Relaxed surfaces of NbO2Br (Ama2)

Miller indices refer to the conventional cell with roughly a = 3.7 Å, b = 20.1 Å, c = 3.9 Å. A slab's termination, or an adsorbate's site, needn't be the most stable one. Unless it was free, the lattice is the bulk crystal's, which may come from another functional.

A (010) slab (4 Br, 4 Nb and 8 O atoms), relaxed in r2SCAN:
16
Lattice="3.6905 0 0 0 3.9065 0 0 0 31.7535" pbc="T T F"
Br 0.923 0.05 7.391
O 2.768 1.98 9.305
Nb 2.768 3.762 9.448
O 0.923 0.026 10.222
O 2.768 0.026 11.522
Nb 0.923 3.762 12.296
O 0.923 1.979 12.44
Br 2.768 0.05 14.353
Br 0.923 2.003 17.4
O 2.768 0.026 19.314
Nb 2.768 1.809 19.458
O 0.923 1.979 20.232
O 2.768 1.979 21.532
Nb 0.923 1.808 22.306
O 0.923 0.026 22.449
Br 2.768 2.003 24.363

A (010) slab (6 Br, 6 Nb and 12 O atoms), relaxed in r2SCAN with the first 8 atoms held:
24
Lattice="3.6905 0 0 0 3.9065 0 0 0 41.7636" pbc="T T F"
Br 0.923 2.003 17.4
O 2.768 0.026 19.316
Nb 2.768 1.809 19.458
O 0.923 1.979 20.232
O 2.768 1.979 21.532
Nb 0.923 1.809 22.306
O 0.923 0.026 22.447
Br 2.768 2.003 24.364
Br 0.923 0.05 7.391
O 2.768 1.98 9.305
Nb 2.768 3.762 9.448
O 0.923 0.026 10.222
O 2.768 0.026 11.522
Nb 0.923 3.762 12.296
O 0.923 1.979 12.44
Br 2.768 0.05 14.353
Br 0.923 0.05 27.41
O 2.768 1.979 29.324
Nb 2.768 3.762 29.468
O 0.923 0.026 30.242
O 2.768 0.026 31.542
Nb 0.923 3.762 32.316
O 0.923 1.98 32.459
Br 2.768 0.05 34.373
